Relaxed structures: F-43m CuBr(110) on C2/m Ga2O3(100)

3 cells of CuBr(110) on 4 of Ga2O3(100), with [001] along [001]; the film is strained by +3.3% and +1.9% in the plane and −3.1% along its normal. The learned potential PET-MAD placed the film on the substrate, for up to three pairs of terminations. DFT then relaxed up to 6 Å on each side of the interface, with the rest of the substrate held and the rest of the film rigid, and the same atoms of each slab alone.

The strained slab of F-43m CuBr(110) alone (36 Br and 36 Cu atoms), relaxed in r2SCAN+rVV10:
72
Lattice="0 5.807 0 -12.1587 0 0 0 0 34.56" pbc="T T F"
Br -6.563 1.651 6.644
Br -2.516 1.659 6.644
Br -10.612 1.658 6.676
Cu -8.548 0.868 7.703
Cu -4.514 0.879 7.696
Cu -0.469 0.888 7.696
Cu -7.223 2.931 8.537
Cu -11.315 2.934 8.556
Cu -3.183 2.912 8.55
Br -9.016 4.513 8.662
Br -4.965 4.517 8.658
Br -0.926 4.531 8.666
Cu -8.598 0.452 10.264
Cu -4.558 0.462 10.261
Cu -0.496 0.473 10.265
Br -10.682 1.81 10.645
Br -6.636 1.81 10.643
Br -2.586 1.806 10.651
Cu -10.695 3.474 12.442
Cu -6.642 3.474 12.442
Cu -2.589 3.474 12.442
Br -8.668 4.855 12.443
Br -4.615 4.855 12.443
Br -0.562 4.855 12.443
Cu -8.668 0.571 14.368
Cu -4.616 0.571 14.368
Cu -0.563 0.571 14.368
Br -10.695 1.951 14.369
Br -6.642 1.951 14.369
Br -2.589 1.951 14.369
Cu -10.695 3.474 16.294
Cu -6.642 3.474 16.294
Cu -2.589 3.474 16.294
Br -8.668 4.855 16.295
Br -4.615 4.855 16.295
Br -0.562 4.855 16.295
Cu -8.668 0.571 18.22
Cu -4.616 0.571 18.22
Cu -0.563 0.571 18.22
Br -10.695 1.951 18.221
Br -6.642 1.951 18.221
Br -2.589 1.951 18.221
Cu -10.695 3.474 20.146
Cu -6.642 3.474 20.146
Cu -2.589 3.474 20.146
Br -8.668 4.855 20.146
Br -4.615 4.855 20.146
Br -0.562 4.855 20.146
Cu -8.668 0.571 22.072
Cu -4.616 0.571 22.072
Cu -0.563 0.571 22.072
Br -10.695 1.951 22.072
Br -6.642 1.951 22.072
Br -2.589 1.951 22.072
Br -8.658 4.719 23.875
Br -4.605 4.719 23.875
Br -0.552 4.719 23.875
Cu -10.686 3.371 24.223
Cu -6.633 3.371 24.223
Cu -2.58 3.371 24.223
Br -10.656 1.662 25.914
Br -6.603 1.662 25.914
Br -2.55 1.662 25.914
Cu -8.621 0.145 25.982
Cu -4.568 0.145 25.982
Cu -0.515 0.145 25.982
Cu -10.683 3.992 26.759
Cu -6.63 3.992 26.759
Cu -2.577 3.992 26.759
Br -8.656 4.574 27.916
Br -4.603 4.574 27.916
Br -0.55 4.574 27.916
